Relaxed structures from a DFT study of the asymmetric 48.6° grain boundary (2 -5 0)/(-14 -1 8) (Σ87) in CsCl-type NiAl

They can include metastable forms and reference structures, such as a clean host or a free molecule. Learned potentials proposed many of the starting structures, and made any amorphous part.

A form of the boundary (179 Al and 179 Ni atoms), relaxed in r2SCAN:
358
Lattice="8.5913 0 0.0055 0 15.4218 0.0056 0.854 -3.2941 32.4585" pbc="T T T"
Ni 1.43 7.705 0.003
Al 2.865 12.222 0.249
Al 5.719 12.224 0.241
Al 8.584 12.225 0.25
Ni 1.44 1.315 0.52
Ni 4.296 1.319 0.534
Ni 7.155 1.328 0.513
Al 2.87 5.864 0.829
Al 5.73 5.865 0.834
Al 8.588 5.864 0.834
Ni 1.431 10.364 1.003
Ni 7.151 10.354 1.013
Ni 4.291 10.355 1.058
Al 2.861 14.881 1.335
Al 5.733 14.885 1.329
Al 8.583 14.887 1.329
Ni 1.449 4.001 1.633
Ni 4.29 3.988 1.633
Ni 7.167 3.979 1.605
Al 2.86 8.514 1.864
Al 5.726 8.507 1.867
Al 8.582 8.523 1.863
Ni 1.421 13.022 2.132
Ni 4.284 13.006 2.104
Ni 7.161 13.014 2.106
Al 2.875 2.116 2.391
Al 5.709 2.114 2.382
Al 8.624 2.113 2.35
Ni 1.404 6.681 2.705
Ni 4.287 6.661 2.704
Ni 7.189 6.688 2.74
Al 2.833 11.15 2.909
Al 5.719 11.146 2.886
Al 8.602 11.15 2.88
Ni 4.317 0.217 3.183
Ni 1.395 0.257 3.186
Ni 7.177 0.291 3.212
Al 5.743 4.802 3.446
Al 2.85 4.816 3.493
Al 8.61 4.811 3.477
Ni 1.404 9.293 3.721
Ni 7.154 9.337 3.744
Ni 4.291 9.317 3.76
Al 5.764 13.805 3.944
Al 2.84 13.807 3.985
Al 8.564 13.822 3.991
Ni 7.218 2.906 4.1
Ni 1.438 2.923 4.234
Ni 4.276 2.956 4.284
Al 2.805 7.452 4.538
Al 5.763 7.489 4.529
Al 8.535 7.499 4.665
Ni 4.287 11.915 4.718
Ni 7.165 11.919 4.681
Ni 1.382 11.963 4.809
Al 2.897 1.032 4.957
Al 5.735 1.042 5.057
Al 8.508 1.083 5.152
Ni 7.18 5.552 5.337
Ni 4.338 5.652 5.262
Ni 1.382 5.663 5.39
Al 2.861 10.117 5.603
Al 8.581 10.118 5.598
Al 5.731 10.042 5.721
Ni 4.375 14.561 5.746
Ni 1.346 14.655 5.81
Al 5.932 3.545 5.95
Ni 7.189 14.592 5.956
Al 8.617 3.663 6.112
Al 2.802 3.849 6.168
Ni 4.206 8.217 6.248
Ni 1.41 8.213 6.49
Al 5.725 12.648 6.463
Al 2.754 12.737 6.631
Ni 1.556 1.873 6.683
Al 8.535 12.714 6.711
Ni 4.211 2.017 6.838
Ni 7.37 8.494 6.836
Al 5.862 6.667 7.087
Al 2.994 0.003 7.444
Al 2.889 6.334 7.402
Al 8.708 6.312 7.434
Ni 1.421 10.854 7.375
Ni 4.68 4.665 7.473
Al 5.821 0.136 7.733
Ni 4.349 10.966 7.696
Ni 7.169 4.495 7.805
Ni 7.967 1.822 7.874
Al 2.956 8.982 8.099
Ni 4.317 13.499 8.124
Al 6.924 10.738 8.244
Ni 1.045 4 8.313
Al 8.542 -0.506 8.438
Ni 6.749 13.254 8.432
Al 5.819 2.706 8.544
Ni 5.371 8.734 8.462
Al 1.626 1.596 8.976
Al 3.37 3.618 8.961
Ni 0.404 12.448 9.117
Al 7.526 7.954 9.253
Ni 4.049 1.239 9.36
Al 5.648 5.514 9.402
Ni 1.397 7.579 9.398
Al 2.813 12.114 9.437
Ni 2.305 -0.865 9.462
Al 0.898 10.035 9.528
Ni 8.09 5.58 9.82
Ni 6.594 1.008 9.989
Al 8.174 3.095 10.049
Al 4.895 -0.949 10.06
Ni 5.254 11.977 10.092
Ni 3.431 9.844 10.178
Al 1.824 5.339 10.306
Al 3.771 7.414 10.382
Ni 7.24 14.054 10.615
Ni 0.353 0.696 10.721
Al 5.756 9.574 10.682
Ni 2.205 2.936 10.879
Al 7.595 11.675 10.885
Ni 4.15 5.014 11.144
Ni 6.137 7.132 11.124
Al 0.926 13.739 11.159
Al 2.784 0.53 11.338
Al 4.761 2.611 11.308
Ni 8.102 9.253 11.366
Ni 1.459 11.367 11.47
Al 6.617 4.736 11.694
Al 8.574 6.884 11.732
Ni 3.327 13.517 11.712
Al 1.912 8.949 11.868
Ni 5.204 0.306 12.004
Ni 7.095 2.34 12.141
Al 3.839 11.165 12.099
Ni 0.38 4.446 12.181
Al 5.713 13.255 12.334
Ni 2.37 6.583 12.396
Ni 4.283 8.726 12.522
Al 7.56 -0.024 12.559
Al 0.868 2.076 12.719
Ni 6.205 10.863 12.732
Al 2.756 4.195 12.903
Ni 8.082 12.978 12.993
Al 4.739 6.359 13.051
Ni 1.373 -0.308 13.176
Al 6.655 8.454 13.184
Ni 3.296 1.841 13.322
Al 8.583 10.588 13.358
Ni 5.153 3.933 13.467
Al 1.887 12.707 13.559
Ni 7.129 6.08 13.669
Ni 0.481 8.182 13.749
Al 3.773 -0.565 13.764
Ni 2.362 10.317 13.927
Al 5.669 1.577 13.992
Al 7.573 3.687 14.128
Ni 4.267 12.456 14.152
Al 0.904 5.793 14.259
Ni 6.149 -0.821 14.412
Al 2.841 7.933 14.419
Ni 8.06 1.298 14.608
Al 4.742 10.055 14.583
Ni 1.357 3.409 14.75
Al 6.643 12.188 14.803
Ni 3.292 5.534 14.908
Al 8.541 -1.103 15.014
Ni 5.216 7.679 15.063
Al 1.868 1.029 15.194
Ni 7.129 9.796 15.215
Al 3.753 3.145 15.373
Ni 0.436 11.916 15.407
Al 5.682 5.276 15.521
Ni 2.349 -1.374 15.599
Al 7.615 7.406 15.676
Ni 4.254 0.755 15.834
Al 0.936 9.515 15.817
Ni 6.139 2.899 15.986
Al 2.833 11.636 15.999
Al 4.733 -1.641 16.23
Ni 8.064 5.008 16.173
Ni 1.402 7.132 16.286
Al 6.633 0.504 16.461
Ni 3.326 9.24 16.473
Al 8.53 2.625 16.642
Ni 5.212 11.384 16.625
Al 1.851 4.733 16.784
Al 3.784 6.863 16.938
Ni 7.117 13.514 16.86
Ni 9.03 0.223 17.052
Al 5.713 8.994 17.086
Ni 2.337 2.344 17.244
Al 7.598 11.11 17.265
Ni 4.25 4.46 17.396
Al 0.925 13.243 17.446
Ni 6.174 6.605 17.552
Al 2.823 -0.049 17.656
Ni 8.109 8.73 17.709
Al 4.724 2.085 17.876
Ni 1.406 10.841 17.852
Al 6.625 4.207 18.04
Ni 3.317 12.961 18.047
Al 8.562 6.346 18.2
Ni 5.199 -0.316 18.307
Al 1.893 8.452 18.332
Ni 7.104 1.822 18.533
Al 3.797 10.562 18.467
Ni 8.985 3.957 18.71
Al 5.693 12.705 18.695
Ni 2.337 6.06 18.79
Al 7.579 -0.568 18.9
Ni 4.313 8.207 18.992
Al 0.883 1.551 19.101
Ni 6.17 10.299 19.137
Al 2.811 3.685 19.275
Ni 8.093 12.448 19.283
Al 4.727 5.78 19.408
Ni 1.384 -0.838 19.466
Al 6.71 7.944 19.556
Ni 3.261 1.277 19.728
Al 8.598 10.063 19.74
Ni 5.182 3.414 19.937
Al 1.906 12.163 19.9
Al 3.753 -1.116 20.126
Ni 7.096 5.556 20.063
Ni 9.086 7.693 20.278
Ni 2.371 9.799 20.318
Al 5.627 0.974 20.36
Ni 4.262 11.834 20.455
Al 7.554 3.19 20.591
Ni 6.139 -1.377 20.747
Al 0.892 5.256 20.727
Al 2.849 7.403 20.765
Ni 8.007 0.772 20.989
Ni 1.364 2.886 21.093
Al 6.682 11.609 21.121
Al 4.705 9.529 21.151
Al 8.54 -1.599 21.3
Ni 3.329 5.007 21.335
Ni 5.316 7.126 21.315
Al 1.871 0.464 21.574
Ni 7.26 9.204 21.58
Ni 9.113 11.443 21.738
Ni 2.226 -1.915 21.844
Al 3.71 2.566 21.778
Al 5.695 4.726 22.077
Al 7.642 6.801 22.153
Ni 6.035 2.296 22.282
Ni 4.212 0.162 22.367
Al 1.291 9.045 22.41
Al 4.571 13.088 22.4
Ni 2.872 11.132 22.47
Ni 1.376 6.559 22.639
Al 8.568 2.104 22.931
Al 6.653 0.026 23.022
Ni 7.161 13.005 22.997
Ni 8.069 4.561 23.061
Al 3.818 6.625 23.057
Ni 5.417 10.901 23.099
Al 1.94 4.185 23.207
Ni 9.062 -0.309 23.342
Al 6.096 8.521 23.498
Al 7.84 10.543 23.484
Al 3.647 9.434 23.915
Ni 2.716 -1.114 24.027
Ni 4.095 3.406 23.997
Al 0.924 12.645 24.021
Ni 8.421 8.139 24.146
Al 2.542 1.402 24.215
Ni 5.149 -1.36 24.335
Al 6.51 3.158 24.36
Ni 1.499 10.318 24.586
Ni 2.297 7.645 24.654
Al 3.645 12.004 24.726
Ni 5.117 1.174 24.763
Al 0.758 5.828 25.025
Ni 4.786 7.475 24.986
Al 6.472 12.136 25.015
Ni 8.045 1.285 25.084
Al 6.577 5.805 25.057
Al 3.604 5.472 25.372
Ni 2.096 3.645 25.623
Ni 5.255 10.122 25.621
Al 0.931 -0.574 25.748
Al 6.712 -0.598 25.829
Ni 7.909 10.267 25.777
Al 3.741 -0.509 25.996
Ni 8.056 3.927 25.969
Ni 5.26 3.923 26.211
Al 6.664 8.29 26.291
Al 0.849 8.477 26.347
Ni 2.277 -2.453 26.503
Al 3.534 8.594 26.509
Ni 8.12 -2.515 26.65
Ni 5.09 -2.422 26.713
Al 3.735 2.097 26.738
Al 0.885 2.021 26.861
Al 6.605 2.022 26.856
Ni 8.084 6.477 27.069
Ni 2.286 6.587 27.122
Ni 5.128 6.488 27.197
Al 0.958 11.057 27.307
Al 3.731 11.097 27.402
Al 6.569 11.108 27.502
Ni 5.179 0.225 27.741
Ni 8.084 0.177 27.65
Ni 2.301 0.22 27.779
Al 0.931 4.641 27.794
Al 3.703 4.65 27.93
Al 6.661 4.687 27.921
Ni 5.19 9.184 28.175
Ni 8.028 9.216 28.225
Ni 2.248 9.233 28.359
Al 0.902 -1.683 28.468
Al 3.702 -1.665 28.515
Al 6.626 -1.667 28.475
Ni 2.312 2.802 28.715
Ni 5.175 2.823 28.699
Ni 8.062 2.847 28.738
Al 0.856 7.329 28.982
Al 3.723 7.337 29.013
Al 6.616 7.323 28.966
Ni 2.289 11.849 29.247
Ni 5.149 11.922 29.276
Ni 8.071 11.882 29.274
Al 0.864 0.989 29.579
Al 3.747 0.994 29.573
Al 6.633 0.99 29.55
Ni 2.277 5.452 29.719
Ni 5.178 5.479 29.755
Ni 8.062 5.459 29.754
Al 0.842 10.026 30.109
Al 3.757 10.025 30.077
Al 6.591 10.023 30.068
Ni 8.045 -0.883 30.327
Ni 2.305 -0.875 30.353
Ni 5.182 -0.867 30.355
Al 0.884 3.617 30.596
Al 3.74 3.632 30.592
Al 6.606 3.626 30.595
Ni 8.017 8.138 30.827
Ni 5.176 8.151 30.826
Ni 2.299 8.16 30.854
Al 0.883 -2.747 31.13
Al 3.732 -2.745 31.131
Al 6.605 -2.742 31.124
Ni 2.315 1.786 31.446
Ni 5.175 1.784 31.401
Ni 8.035 1.775 31.456
Al 0.878 6.276 31.625
Al 3.736 6.274 31.625
Al 6.596 6.275 31.63
Ni 2.311 10.811 31.946
Ni 5.17 10.82 31.925
Ni 8.026 10.824 31.939
Al 0.882 -0.085 32.209
Al 3.747 -0.084 32.218
Al 6.601 -0.082 32.21
Ni 5.15 4.417 32.458
Ni 8.036 4.434 32.456

A form of the boundary (174 Al and 174 Ni atoms), relaxed in r2SCAN:
348
Lattice="8.5913 0 0.0001 0 15.4218 0.0048 0.3596 6.6805 31.5811" pbc="T T T"
Ni 0 7.711 0
Ni 5.726 7.713 0.027
Al 1.423 12.197 0.183
Al 4.307 12.193 0.191
Al 7.159 12.201 0.184
Ni 2.875 1.341 0.585
Ni 8.592 1.337 0.591
Ni 5.716 1.357 0.572
Al 4.291 5.879 0.847
Al 1.423 5.881 0.861
Al 7.167 5.87 0.863
Ni 5.733 10.327 1.003
Ni 8.59 10.334 0.996
Ni 2.863 10.351 0.997
Al 1.437 14.882 1.285
Al 4.314 14.878 1.302
Al 7.13 14.883 1.299
Ni 0.035 4.028 1.708
Ni 2.84 4.035 1.68
Ni 5.709 4.033 1.657
Al 1.453 8.506 1.837
Al 4.278 8.504 1.869
Al 7.162 8.491 1.856
Ni 5.727 12.947 2.049
Ni 2.865 12.995 2.032
Ni 8.585 13.012 2.014
Al 1.46 2.142 2.443
Al 4.269 2.164 2.449
Al 7.153 2.175 2.424
Ni 2.846 6.666 2.705
Ni 5.728 6.663 2.738
Ni 8.598 6.689 2.761
Al 7.203 11.14 2.848
Al 4.279 11.126 2.867
Al 1.418 11.154 2.864
Ni 8.564 15.704 3.109
Ni 2.896 15.668 3.159
Ni 5.697 15.765 3.23
Al 4.234 4.818 3.507
Al 7.201 4.831 3.509
Al 1.414 4.841 3.619
Ni 8.623 9.281 3.636
Ni 5.742 9.269 3.689
Ni 2.837 9.315 3.765
Al 1.393 13.796 3.856
Al 4.334 13.803 3.871
Al 7.101 13.793 3.866
Ni 5.678 3.007 4.248
Ni 0.067 2.917 4.286
Ni 2.874 2.973 4.405
Al 1.435 7.483 4.59
Al 4.329 7.467 4.584
Ni 5.771 11.881 4.637
Al 7.143 7.401 4.692
Ni 2.813 11.979 4.686
Ni 0.061 11.977 4.824
Al 7.103 1.192 5.031
Al 1.48 16.42 5.016
Al 4.281 16.515 5.203
Ni 5.649 5.495 5.257
Ni 2.877 5.608 5.439
Al 7.223 10.028 5.416
Ni 8.46 14.692 5.5
Al 1.425 10.12 5.641
Al 4.236 10.089 5.586
Ni 2.856 14.491 5.599
Ni 0.154 5.782 5.657
Ni 5.708 14.706 5.814
Al 7.255 3.877 6.001
Al 1.536 3.761 6.319
Ni 2.879 8.254 6.322
Al 4.372 3.595 6.398
Al 4.423 12.75 6.37
Al 7.247 12.868 6.58
Ni 5.84 8.325 6.675
Ni 0.146 1.864 6.767
Ni 2.72 1.682 7.029
Ni 5.844 10.888 7.044
Al 4.423 6.334 7.087
Al 8.423 8.153 7.171
Al 1.695 12.466 7.214
Ni 8.349 10.761 7.34
Ni 6.884 6.025 7.439
Ni 1.184 14.862 7.377
Al 7.316 15.602 7.465
Ni 5.235 16.862 7.7
Al 3.643 14.867 7.785
Al 0.567 5.481 8.133
Ni 2.019 10.004 8.054
Al 7.267 2.904 8.326
Al 4.407 9.606 8.438
Ni 5.849 14.039 8.379
Al 2.502 7.587 8.518
Ni 4.001 12.059 8.479
Ni 1.169 3.153 8.73
Ni 2.991 5.17 8.751
Ni 6.869 9.377 8.982
Al 6.485 11.808 8.996
Al 3.598 2.776 9.104
Ni 5.024 7.315 9.104
Al 8.382 13.867 9.063
Al 1.543 16.226 9.145
Al 5.442 4.904 9.33
Ni 0.28 11.55 9.538
Al 7.369 7.041 9.605
Ni 2.163 13.742 9.551
Al 0.616 9.167 9.806
Ni 4.046 15.888 9.886
Ni 7.79 4.618 10.02
Ni 5.847 2.544 10.106
Al 2.557 11.289 10.102
Ni 1.136 6.734 10.293
Al 4.496 13.485 10.299
Al 6.435 15.607 10.251
Ni 3.068 8.917 10.454
Al 8.319 2.272 10.644
Al 1.615 4.39 10.704
Ni 4.949 11.033 10.725
Al 3.545 6.494 10.853
Ni 6.898 13.217 10.881
Al 5.465 8.669 11.035
Ni 0.209 15.299 11.068
Ni 2.11 17.438 11.156
Ni 4.004 4.11 11.261
Al 7.355 10.749 11.281
Ni 5.929 6.247 11.477
Al 0.694 12.911 11.491
Al 2.587 15.051 11.635
Ni 7.835 8.359 11.654
Ni 1.125 10.489 11.92
Al 4.459 17.176 11.871
Al 6.396 3.889 11.986
Al 8.293 5.969 12.122
Ni 3.053 12.667 12.101
Al 1.611 8.106 12.305
Ni 4.994 14.804 12.278
Ni 6.851 16.894 12.431
Al 3.511 10.246 12.53
Ni 0.2 3.607 12.633
Ni 2.111 5.718 12.719
Al 5.445 12.393 12.72
Ni 3.99 7.858 12.898
Al 7.356 14.516 12.898
Ni 5.892 9.983 13.105
Al 0.669 16.648 13.066
Al 2.578 3.343 13.202
Al 4.483 5.463 13.342
Ni 7.82 12.119 13.326
Al 6.38 7.592 13.529
Ni 1.161 14.258 13.499
Al 8.275 9.71 13.743
Ni 3.035 16.38 13.678
Ni 4.957 3.088 13.861
Al 1.612 11.855 13.946
Ni 6.859 5.212 13.997
Al 3.543 13.997 14.133
Ni 0.167 7.323 14.172
Al 5.43 16.116 14.323
Ni 2.058 9.455 14.356
Al 7.338 18.234 14.471
Al 0.662 4.945 14.629
Ni 3.995 11.602 14.558
Al 2.559 7.06 14.777
Ni 5.923 13.726 14.764
Ni 7.813 15.852 14.905
Al 4.461 9.19 14.967
Ni 1.141 17.967 15.091
Ni 3.05 4.679 15.208
Al 6.383 11.321 15.171
Ni 4.947 6.798 15.391
Al 8.312 13.458 15.363
Al 1.617 15.578 15.548
Ni 6.838 8.925 15.591
Al 3.522 17.702 15.708
Ni 0.18 11.056 15.789
Al 5.429 4.411 15.871
Al 7.334 6.535 16.031
Ni 2.113 13.187 15.988
Al 0.639 8.654 16.216
Ni 4.005 15.315 16.188
Al 2.568 10.791 16.408
Ni 5.901 17.433 16.371
Ni 7.811 4.145 16.488
Al 4.491 12.922 16.612
Ni 1.138 6.261 16.674
Ni 3.029 8.386 16.815
Al 6.392 15.052 16.802
Al 8.289 17.168 16.95
Ni 4.956 10.511 17.021
Al 1.613 3.878 17.108
Ni 6.893 12.657 17.223
Al 3.521 5.996 17.256
Al 5.408 8.116 17.446
Ni 8.784 14.789 17.407
Al 7.339 10.258 17.633
Ni 2.092 16.9 17.582
Ni 3.994 19.024 17.718
Al 0.677 12.402 17.836
Ni 5.916 5.732 17.901
Ni 7.79 7.855 18.08
Al 2.571 14.52 18.05
Al 4.469 16.649 18.237
Ni 1.132 9.993 18.253
Al 6.373 18.769 18.377
Al 8.282 5.464 18.513
Ni 3.059 12.129 18.474
Al 1.595 7.597 18.681
Ni 4.961 14.254 18.681
Al 3.506 9.72 18.859
Ni 6.84 16.394 18.86
Ni 8.751 18.505 18.946
Al 5.44 11.866 19.049
Ni 2.1 5.219 19.148
Ni 3.957 7.308 19.301
Al 7.341 14.006 19.274
Ni 5.898 9.445 19.478
Al 0.658 16.143 19.457
Al 2.555 18.224 19.593
Al 4.492 4.936 19.708
Ni 7.826 11.623 19.659
Al 6.364 7.062 19.944
Ni 1.117 13.753 19.925
Al 8.257 9.201 20.087
Ni 3.022 15.865 20.102
Al 1.596 11.363 20.298
Ni 4.947 18.003 20.318
Ni 6.842 4.674 20.423
Ni 8.743 6.813 20.511
Al 3.487 13.444 20.544
Ni 2.053 8.895 20.698
Al 5.406 15.618 20.726
Ni 4.002 11.079 20.854
Al 7.336 17.722 20.875
Al 0.632 19.84 20.935
Ni 5.883 13.195 21.125
Al 2.516 6.505 21.328
Al 4.455 8.627 21.28
Ni 7.815 15.378 21.286
Al 6.394 10.824 21.477
Ni 3.104 19.568 21.473
Ni 1.162 17.495 21.559
Ni 4.905 6.225 21.693
Al 8.335 12.945 21.773
Ni 6.788 8.37 22.028
Ni 8.671 10.562 22.041
Al 1.583 15.071 21.974
Al 3.509 17.208 22.249
Al 7.408 5.886 22.434
Al 0.569 8.245 22.516
Ni 3.928 14.798 22.475
Al 5.353 19.336 22.475
Al 2.467 10.304 22.583
Ni 2.082 12.735 22.597
Ni 5.96 16.942 22.828
Ni 7.782 18.959 22.849
Ni 4.95 10.053 23.1
Al 4.545 12.506 23.141
Al 6.45 14.525 23.061
Ni 3.103 8.073 23.2
Al 1.684 19.208 23.253
Al 8.384 16.631 23.446
Ni 6.933 12.109 23.525
Al 5.308 7.245 23.794
Ni 3.717 5.25 23.879
Al 1.635 6.511 24.114
Ni 2.067 16.087 24.14
Ni 7.767 7.25 24.202
Ni 0.602 11.351 24.239
Al 7.257 9.646 24.365
Al 0.528 13.959 24.408
Ni 3.107 11.224 24.535
Al 4.528 15.779 24.492
Ni 6.232 20.43 24.55
Ni 8.805 20.249 24.812
Ni 3.111 13.787 24.904
Al 1.705 9.244 24.999
Al 4.529 9.362 25.209
Al 4.579 18.517 25.181
Ni 6.072 13.858 25.257
Al 7.415 18.351 25.26
Al 1.696 18.235 25.578
Ni 3.243 7.406 25.765
Al 7.526 11.992 25.938
Ni 8.797 16.33 25.922
Ni 6.095 7.621 25.98
Al 4.715 12.023 25.993
Ni 0.491 7.42 26.079
Ni 6.074 16.505 26.14
Al 1.728 12.085 26.163
Ni 3.302 16.618 26.322
Al 4.67 5.598 26.376
Al 1.848 20.92 26.548
Al 7.471 5.692 26.563
Ni 8.891 10.136 26.755
Ni 6.138 10.134 26.893
Ni 3.18 10.231 26.942
Al 1.808 14.711 26.887
Al 4.622 14.646 26.995
Al 7.516 14.63 26.989
Ni 6.078 19.139 27.174
Ni 3.273 19.105 27.331
Ni 8.884 19.195 27.293
Al 1.85 8.32 27.713
Al 4.617 8.309 27.708
Al 7.558 8.316 27.723
Ni 6.114 12.798 27.814
Ni 0.328 12.831 27.943
Ni 3.209 12.843 27.89
Al 7.537 17.272 27.96
Al 1.75 17.282 28.07
Al 4.717 17.294 28.072
Ni 3.255 6.348 28.349
Ni 6.055 6.444 28.42
Ni 0.387 6.408 28.47
Al 1.748 10.972 28.731
Al 4.673 10.986 28.712
Al 7.534 10.958 28.715
Ni 0.353 15.423 28.818
Ni 3.223 15.449 28.84
Ni 6.105 15.446 28.874
Al 4.682 19.948 29.13
Al 7.492 19.971 29.136
Al 1.798 19.937 29.155
Ni 6.086 9.117 29.547
Ni 3.224 9.165 29.53
Ni 0.366 9.101 29.565
Al 1.789 13.622 29.723
Al 4.674 13.609 29.71
Al 7.498 13.606 29.742
Ni 3.242 18.08 29.922
Ni 6.111 18.077 29.899
Ni 8.917 18.084 29.871
Al 1.822 7.23 30.28
Al 4.637 7.234 30.277
Al 7.514 7.23 30.294
Ni 0.361 11.779 30.583
Ni 3.219 11.785 30.576
Ni 6.088 11.761 30.582
Al 1.784 16.242 30.716
Al 4.66 16.233 30.732
Al 7.528 16.231 30.718
Ni 0.359 20.775 30.988
Ni 3.236 20.755 31.007
Ni 6.076 20.771 30.994
Al 1.792 9.911 31.395
Al 4.644 9.919 31.388
Al 7.528 9.915 31.396
Ni 3.225 14.4 31.551
